Relaxed structures: amorphous Si91Al9 oxynitride with 60% N

A learned potential made each cell by melting and quenching, and DFT then relaxed it at 0 K.

A cell of the glass, with its volume free (Al4N36O24Si36), relaxed in r2SCAN+rVV10:
100
Lattice="10.4206 0 0 0 10.4206 0 0 0 10.4206" pbc="T T T"
Si 0.309 9.055 0.094
O 4.804 2.373 0.234
O 9.48 2.86 0.221
O 5.313 4.959 0.28
Si 6.872 4.545 0.44
Si 8.148 10.24 0.411
N 4.193 8.24 0.619
Si 5.503 9.351 0.554
N 7.765 6.001 0.663
N 7.173 8.863 0.687
Si 2.141 5.412 0.815
N 2.905 3.838 0.918
N 9.747 10.178 0.927
Al 2.941 1.689 0.956
N 0.471 5.591 1.056
O 7.498 1.16 1.157
N 1.355 8.353 1.277
Si 8.557 2.476 1.533
Si 0.099 7.157 1.576
O 1.531 1.016 1.749
Si 7.556 7.413 1.651
Si 2.946 7.939 1.768
N 7.313 3.573 1.862
O 2.829 6.33 2.009
O 5.39 10.088 2.156
Si 0.145 0.51 2.312
N 9.123 7.601 2.463
N 3.89 1.917 2.622
Si 3.523 3.597 2.627
N 9.602 1.902 2.796
N 6.121 7.43 2.772
N 4.93 4.486 2.902
O 3.504 8.61 3.111
Si 6.353 3.627 3.247
Si 5.125 8.806 3.28
Si 5.042 1.008 3.421
Si 5.574 5.951 3.539
O 2.268 4.065 3.553
O 9.535 4.433 3.552
N 0.198 9.821 3.636
Si 9.508 8.474 3.914
N 6.219 2.089 4.044
Si 9.856 2.916 4.156
N 6.898 5.066 4.188
O 4.349 6.549 4.38
N 5.12 10.027 4.524
O 0.224 7.423 4.561
Si 8.442 4.793 4.721
N 8.141 8.803 4.728
O 2.239 0.772 4.985
O 8.369 3.051 5.109
Si 0.851 10.397 5.112
Si 2.1 4.094 5.191
N 0.601 3.242 5.408
O 10.076 1.006 5.668
Si 6.859 2.232 5.681
N 1.986 5.775 5.77
Si 3.52 6.596 5.755
N 3.453 3.346 5.887
N 9.326 5.489 5.936
Si 0.355 6.48 5.861
N 3.502 8.24 6.088
Si 4.767 9.444 6.094
Si 7.593 9.405 6.127
N 7.214 0.725 6.434
Al 2.882 1.657 6.389
N 1.042 9.368 6.506
Si 0.177 2.184 6.746
N 6.151 3.319 6.662
O 4.777 5.928 6.718
N 6.113 8.565 6.669
Si 4.644 3.845 7.056
Si 2.583 9.155 7.148
N 3.799 0.148 7.166
Si 5.911 7.028 7.445
N 10.247 7.148 7.415
N 8.752 9.516 7.44
O 1.531 1.831 7.492
Si 8.953 5.949 7.527
O 7.387 6.411 7.622
Si 10.259 8.83 7.603
Si 8.335 0.723 7.753
N 9.26 2.189 7.86
N 3.951 3.865 8.526
N 9.366 4.868 8.767
N 3.011 8.785 8.755
O 5.178 7.146 8.876
O 0.435 9.48 8.995
Si 3.789 10.374 9.006
Si 8.809 3.291 9.139
O 7.828 0.588 9.346
N 7.175 3.333 9.624
Si 3.745 7.473 9.563
N 5.339 0.009 9.71
O 2.779 0.852 9.847
O 2.739 6.218 9.88
Al 6.295 1.696 10.011
Si 4.266 3.833 10.108
Al 9.449 5.794 10.31
O 9.828 7.622 10.398

A cell of the glass, with its volume free (Al3N35O24Si36), relaxed in r2SCAN+rVV10:
98
Lattice="10.4241 0 0 0 10.4241 0 0 0 10.4241" pbc="T T T"
Si 8.587 4.579 0.282
N 4.426 6.065 0.275
O 1.428 4.956 0.369
N 0.914 10.21 0.399
Si 0.403 6.244 0.528
Si 9.324 1.951 0.625
N 9.21 8.427 0.619
O 6.171 1.769 0.676
O 0.436 2.47 0.738
Al 2.652 9.774 0.692
Si 4.555 1.74 0.782
N 3.73 3.259 0.781
Si 6.034 5.881 0.856
O 8.333 3.167 1.061
N 9.388 5.714 1.269
Si 3.939 4.866 1.419
N 6.707 7.245 1.38
Si 10.087 9.641 1.363
O 6.613 9.841 1.448
N 3.91 0.41 1.544
O 1.189 7.237 1.537
N 8.856 0.757 1.8
Si 7.003 0.92 1.807
Al 8.489 7.216 1.818
O 5.527 4.819 2.081
O 3.049 8.656 2.118
Si 6.565 8.532 2.413
Si 2.38 7.169 2.64
N 3.165 5.689 2.683
Si 4.035 9.836 2.906
N 0.191 9.743 3.042
O 6.356 1.491 3.154
N 7.964 8.214 3.321
Si 9.516 0.595 3.465
N 5.305 8.877 3.478
Al 4.453 5.162 3.995
O 3.443 0.15 4.224
O 9.836 1.997 4.199
N 1.855 7.626 4.22
N 4.503 3.266 4.257
Si 0.712 8.958 4.533
N 8.424 0.123 4.648
Si 5.846 2.195 4.564
O 5.412 6.457 4.61
Si 8.189 8.865 4.884
Si 5.491 7.99 4.977
O 0.513 5.424 5.161
N 8.2 5.608 5.205
Si 9.556 6.407 5.167
N 9.77 8.072 5.209
N 7.271 2.831 5.254
Si 1.979 6.377 5.417
Si 8.666 1.757 5.512
N 3.127 5.192 5.455
O 1.084 10.243 5.506
Si 3.375 3.508 5.575
N 5.643 0.828 5.677
Si 4.204 10.336 5.671
N 1.81 2.72 5.936
O 4.282 8.692 5.859
Si 7.967 4.191 6.047
N 6.87 8.414 5.964
Si 0.537 3.854 6.308
N 9.42 3.237 6.38
Si 1.655 1.027 6.543
O 4.42 3.073 6.734
O 1.484 7.206 6.752
N 3.247 0.497 6.953
N 8.24 0.82 7.06
Si 6.518 0.818 7.204
N 6.956 4.65 7.396
O 0.859 4.864 7.558
Si 5.635 3.583 7.691
Si 6.436 8.311 7.698
N 0.722 0.994 7.978
O 6.231 2.14 8.124
Si 1.272 6.347 8.123
N 5.676 9.911 8.1
Si 9.443 0.583 8.207
N 5.518 6.896 8.239
Si 3.99 0.029 8.431
Si 7.017 5.99 8.522
N 7.893 7.529 8.464
N 9.989 9.393 8.555
O 2.745 6.346 8.729
N 4.549 4.317 8.78
Si 4.274 6.019 9.016
O 1.97 3.14 9.095
Si 1.098 10.063 9.103
N 0.186 6.865 9.338
Si 9.315 8.057 9.334
N 2.801 9.589 9.27
O 4.076 1.544 9.482
Si 3.524 3.19 9.49
O 8.963 1.289 9.627
O 9.718 4.093 9.565
Si 0.791 3.635 10.09
N 7.13 5.209 10.082

A cell of the glass, with its volume free (Al4N36O24Si36), relaxed in r2SCAN+rVV10:
100
Lattice="10.3795 0 0 0 10.3795 0 0 0 10.3795" pbc="T T T"
N 3.768 8.703 0.189
Si 10.077 1.067 0.285
Al 4.31 6.944 0.301
Si 8.796 3.918 0.368
O 5.096 3.736 0.604
N 9.326 8.244 0.615
Si 4.902 9.862 0.61
Si 8.793 6.681 0.843
O 9.244 2.407 0.978
N 9.726 5.18 1.156
O 7.455 4.049 1.338
O 1.402 7.776 1.314
O 6.141 9.147 1.383
O 4.049 0.492 1.606
N 0.074 0.449 1.848
Si 6.043 3.518 1.918
O 3.866 6.467 1.896
Al 0.181 8.947 1.86
Si 2.401 6.975 2.276
N 7.893 6.958 2.383
Si 9.881 1.886 2.546
Si 0.238 4.8 2.57
Si 6.825 8.378 2.629
N 5.887 2.03 2.736
N 0.642 3.128 2.696
O 1.635 5.593 2.705
Si 4.379 1.185 3.031
O 5.598 4.574 3.235
N 7.681 9.646 3.397
N 2.587 8.172 3.531
Al 7.197 1.066 3.618
O 8.691 1.947 3.571
N 3.326 2.466 3.558
N 5.51 7.643 3.562
N 10.16 8.302 3.704
Si 8.923 6.797 3.775
Si 1.7 2.73 3.968
N 9.715 5.337 3.983
Si 5.405 6.042 4.084
Si 4.131 8.546 4.178
N 4.608 10.228 4.205
Al 4.325 3.715 4.369
O 3.809 5.538 4.505
Si 8.771 9.107 4.571
Si 1.282 8.123 4.663
O 1.143 1.441 4.866
N 8.289 7.535 5.17
N 1.257 3.835 5.258
N 6.767 1.125 5.397
N 1.357 6.574 5.442
Si 0.283 5.241 5.463
N 6.158 5.908 5.633
Si 5.542 10.364 5.72
Si 3.004 6.275 5.818
N 3.809 7.836 5.8
N 9.211 10.131 5.825
O 6.27 8.913 5.944
N 1.488 9.216 5.983
N 4.681 3.593 6.124
Si 6.874 7.424 6.13
Si 0.777 2.412 6.175
Si 8.209 1.087 6.318
N 9.462 2.323 6.536
O 7.365 3.644 6.689
Si 6.003 4.521 6.722
Si 3.069 8.99 6.837
N 9.69 5.136 6.917
Si 0.097 9.648 6.872
N 4.289 10.362 6.969
Si 3.45 3.579 7.345
Si 8.85 3.673 7.336
N 2.992 5.345 7.271
N 1.998 2.6 7.424
O 0.584 0.568 7.691
O 7.476 0.757 7.735
O 6.924 7.276 7.733
O 9.78 8.659 8.027
N 2.538 8.119 8.25
Si 4.41 0.85 8.49
N 4.406 2.622 8.541
N 5.976 4.854 8.462
Si 1.644 1.418 8.602
Si 9.727 5.532 8.63
Si 2.369 6.377 8.554
O 0.788 6.154 8.948
N 9.19 3.9 9.046
Si 6.775 6.302 9.022
N 2.887 0.408 9.114
Si 7.254 0.873 9.317
Si 5.604 3.446 9.436
N 5.644 0.266 9.614
O 6.975 2.483 9.639
N 8.397 6.24 9.573
Si 9.652 9.1 9.599
Si 2.475 9.196 9.624
N 8.807 0.256 9.849
O 3.241 5.932 9.791
O 0.802 1.939 9.87
O 0.852 9.594 9.979
O 5.981 6.836 10.29

A cell of the glass, with its volume free (Al4N36O24Si36), relaxed in r2SCAN+rVV10:
100
Lattice="10.4996 0 0 0 10.4996 0 0 0 10.4996" pbc="T T T"
N 1.747 10.288 0.037
Si 4.755 7.828 0.096
O 1.137 2.353 0.219
N 6.405 2.528 0.321
O 0.03 4.801 0.266
O 9.482 7.263 0.525
O 6.92 10.364 0.688
Si 9.241 5.673 0.819
Si 0.143 3.352 1.011
N 9.048 2.769 1.187
O 3.134 3.376 1.439
Si 6.311 1.187 1.465
O 4.695 1.171 1.705
N 4.693 7.505 1.757
Al 1.102 10.246 1.772
O 1.18 8.426 1.883
N 2.582 5.852 2.142
N 9.808 0.394 2.534
O 9.255 5.433 2.466
Si 8.774 1.82 2.628
N 0.737 3.663 2.592
Si 1.745 7.196 2.649
Si 2.351 4.189 2.654
Si 4.225 6.163 2.723
N 7.154 1.393 2.882
O 5.181 4.89 2.869
N 2.355 0.298 3.058
Si 4.003 0.705 3.101
Si 5.179 8.351 3.239
O 6.713 7.846 3.381
Si 9.945 4.334 3.516
N 5.097 9.969 3.599
N 9.372 7.995 3.712
Si 9.473 9.779 3.761
N 8.893 3.038 3.909
O 3.03 4.134 4.099
N 4.195 7.203 4.164
N 4.506 1.948 4.294
Al 4.809 3.89 4.292
N 1.54 7.223 4.305
Al 6.212 0.757 4.355
Si 7.861 7.934 4.468
Si 1.88 10.384 4.671
N 0.35 9.685 4.779
O 0.07 4.944 4.896
Si 0.139 7.981 4.852
N 7.975 9.732 4.859
Si 2.93 7.658 5.234
N 3.003 9.353 5.434
Si 8.466 2.736 5.546
O 7.719 6.736 5.54
N 1.922 1.234 5.714
N 5.975 4.395 5.698
Si 3.526 1.849 5.784
N 7.082 1.546 5.943
N 9.543 1.441 5.969
Si 8.334 0.274 6.158
Si 7.327 5.325 6.272
O 10.282 7.544 6.348
N 8.672 4.194 6.442
Si 10.383 4.552 6.514
N 4.58 0.667 6.553
O 3.421 3.217 6.598
Si 0.573 1.538 6.721
N 2.485 7.391 6.913
Si 3.778 9.688 6.934
O 0.707 3.159 6.965
Si 5.916 1.397 7.277
Si 5.357 4.493 7.346
O 4.758 8.38 7.34
Si 0.901 7.133 7.488
Al 2.444 4.372 7.634
N 4.003 5.431 7.569
N 0.805 5.454 7.584
O 8.304 10.241 7.671
N 6.672 5.588 7.847
Si 3.855 7.053 7.908
N 5.625 2.914 8.087
N 0.291 0.612 8.177
N 2.83 10.036 8.305
O 8.605 7.265 8.666
N 6.062 0.541 8.795
Si 9.193 0.545 8.841
N 0.59 8.234 8.809
Si 1.244 9.854 8.92
O 8.595 2.04 9.234
Si 7.302 6.402 9.197
O 2.686 3.855 9.276
Si 5.467 2.036 9.512
O 3.704 7.134 9.561
Si 9.591 8.132 9.63
O 3.792 1.646 9.945
N 6.373 7.826 9.871
Si 6.201 9.657 9.886
O 9.254 9.755 9.911
Si 3.306 10.421 9.91
N 7.924 5.039 10.321
Si 7.959 3.181 10.405
N 4.584 9.516 10.445
Si 2.667 2.876 10.477

A cell of the glass, with its volume free (Al3N37O25Si38), relaxed in r2SCAN+rVV10:
103
Lattice="10.6174 0 0 0 10.6174 0 0 0 10.6174" pbc="T T T"
Si 5.239 7.269 0.242
N 7.664 2.023 0.415
N 1.19 5.807 0.396
N 8.703 6.364 0.543
Si 3.423 8.859 0.512
N 5.871 5.764 0.745
Si 4.572 4.685 0.82
Si 0.448 8.792 0.778
N 10.098 10.206 0.778
Si 9.01 3.082 0.895
O 5.206 3.216 0.98
O 1.982 3.328 0.978
O 6.412 10.356 0.978
N 2.014 9.306 1.204
Si 6.667 2.825 1.556
O 10.108 2.188 1.73
Si 1.874 4.818 1.724
N 4.83 8.312 1.653
Si 9.947 0.632 2.034
N 3.5 5.337 1.953
Si 8.771 7.178 2.043
N 7.908 3.9 2.06
N 10.454 7.723 2.116
Si 6.211 9.344 2.215
N 7.597 8.406 2.569
O 6.244 1.928 2.801
Al 3.865 6.914 2.834
Al 2.114 9.532 3.003
N 8.649 0.439 3.17
N 1.106 5.24 3.227
N 0.56 0.189 3.316
Si 0.932 6.962 3.282
N 2.396 7.795 3.414
N 3.13 0.321 3.618
Si 7.923 4.632 3.617
N 8.356 6.328 3.572
Si 7.117 0.911 3.69
Si 1.84 1.368 3.737
N 5.944 10.245 3.688
N 1.787 2.875 4.131
Si 7.933 7.917 4.229
O 6.458 4.183 4.335
O 4.71 6.376 4.258
Si 9.726 10.557 4.371
Si 4.554 0.241 4.54
O 9.084 3.944 4.557
Si 1.511 4.371 4.724
O 0.44 7.07 4.849
N 9.319 8.952 4.899
O 4.795 1.819 5.148
N 7.304 1.753 5.156
Si 6.065 2.905 5.335
O 6.742 8.052 5.324
Si 4.046 6.058 5.641
N 4.233 9.479 5.633
N 9.903 1.016 5.68
Si 0.143 8.407 5.656
N 2.806 5.006 5.928
N 1.25 9.739 5.985
Si 9.443 4.217 6.114
N 0.48 4.494 6.161
Si 5.479 8.444 6.281
Si 8.411 1.498 6.395
Si 0.55 0.567 6.691
O 1.833 1.606 6.708
O 4.724 7.018 6.734
O 6.088 3.724 6.815
N 8.459 5.526 6.758
Si 2.924 9.665 6.765
O 7.914 0.073 6.986
N 8.626 3.043 7.166
O 10.59 7.644 7.151
Si 1.673 4.79 7.383
Si 7.463 4.291 7.583
Si 9.151 6.778 7.675
O 5.992 9.127 7.657
O 3.648 0.121 7.752
O 8.281 8.098 7.81
O 2.483 8.504 7.783
Si 7.52 9.531 8.051
Si 1.625 1.847 8.347
N 0.308 0.693 8.389
N 1.848 6.179 8.395
Si 1.187 7.756 8.413
N 1.578 3.549 8.572
O 9.874 6.135 8.927
O 7.172 4.969 9.051
Si 4.145 0.604 9.228
O 5.711 1.049 9.371
N 2.906 1.724 9.542
N 8.075 10.227 9.464
Al 9.961 10.23 9.579
N 0.386 8.542 9.67
Si 2.581 6.017 9.936
O 6.552 7.532 9.91
Si 2.555 3.322 10.033
N 3.639 4.64 9.973
O 4.096 9.955 10.209
Si 7.018 0.602 10.334
Si 7.229 6.021 10.33
N 3.61 7.355 10.301
N 9.769 3.919 10.37
Si 10.126 5.493 10.438

A cell of the glass, with its volume free (Al4N36O24Si36), relaxed in r2SCAN+rVV10:
100
Lattice="10.5267 0 0 0 10.5267 0 0 0 10.5267" pbc="T T T"
Si 4.245 4.662 0.063
N 8.462 0.947 0.406
O 0.532 0.737 0.495
N 0.006 3.201 0.622
Si 9.634 4.623 0.584
N 2.448 6.902 0.738
Si 2.081 0.834 0.98
Si 9.894 1.695 0.998
Si 1.62 3.575 1.021
Si 5.366 9.083 1.201
O 6.965 9.106 1.3
Si 8.089 10.23 1.63
N 4.725 0.015 1.832
N 2.519 2.332 1.769
N 4.07 4.766 1.793
N 2.023 9.895 1.818
O 9.04 5.039 2.003
O 1.409 4.83 2.113
Si 2.739 5.817 2.082
Al 0.615 8.78 2.108
N 9.35 9.16 2.107
O 5.383 2.487 2.165
N 4.325 8.139 2.263
Si 3.938 3.169 2.483
O 9.749 1.742 2.633
Si 3.456 9.697 2.621
N 7.361 0.739 2.818
Si 5.705 1.021 2.756
N 0.174 7.491 3.415
Si 9.049 8.061 3.466
Si 8.443 1.819 3.604
Si 8.788 4.925 3.581
O 7.904 6.517 3.647
N 2.74 6.304 3.773
N 7.905 3.433 3.919
Si 3.787 7.754 3.858
N 3.788 3.219 4.127
O 5.056 0.776 4.232
N 2.982 9.285 4.215
Si 0.922 6.308 4.384
N 10.196 5.063 4.617
N 8.404 8.97 4.704
N 5.83 5.008 4.844
Si 6.446 6.557 4.812
N 5.112 7.668 4.88
O 8.847 1.146 5.021
Al 3.948 4.786 5.037
Si 4.338 1.942 5.099
Si 6.835 3.695 5.343
Si 9.377 10.178 5.405
N 2.837 1.269 5.748
Si 2.262 10.067 5.656
O 1.336 6.649 5.917
N 0.491 10.187 5.906
N 5.723 2.549 6.042
O 0.333 2.737 6.004
Si 9.94 4.097 6.11
N 2.548 4.27 6.212
N 7.304 6.952 6.161
N 8.207 4.257 6.356
Al 7.446 8.718 6.435
Si 1.931 2.677 6.456
Si 4.464 7.994 6.534
N 2.869 8.766 6.74
Si 2.306 5.774 6.932
N 4.061 6.264 6.881
O 8.788 9.809 6.948
Si 7.73 5.746 7.171
N 5.722 8.862 7.296
O 10.476 4.606 7.599
Si 10.489 10.225 7.683
Al 5.372 2.297 7.834
O 2.205 2.413 8.047
O 8.874 6.503 8.068
Si 1.802 8.258 8.097
O 1.551 0.069 8.174
N 6.539 5.166 8.206
Si 4.861 5.392 8.157
O 0.214 8.657 8.174
N 4.501 0.718 8.256
O 4.483 3.791 8.32
N 1.804 6.498 8.383
O 9.544 0.874 8.513
Si 2.82 1.006 8.606
Si 5.435 9.837 8.689
O 7.069 2.389 8.822
Si 9.713 5.378 8.829
O 6.969 10.373 9.025
Si 8.081 0.983 9.262
Si 6.983 4.029 9.419
O 2.651 8.633 9.416
N 4.389 6.126 9.663
N 8.547 4.447 9.818
Si 1.74 5.853 9.972
N 4.987 8.809 10.114
O 2.961 0.935 10.195
N 0.061 5.753 10.235
Si 3.695 7.641 10.188
N 2.507 4.311 10.254
O 5.775 3.975 10.51
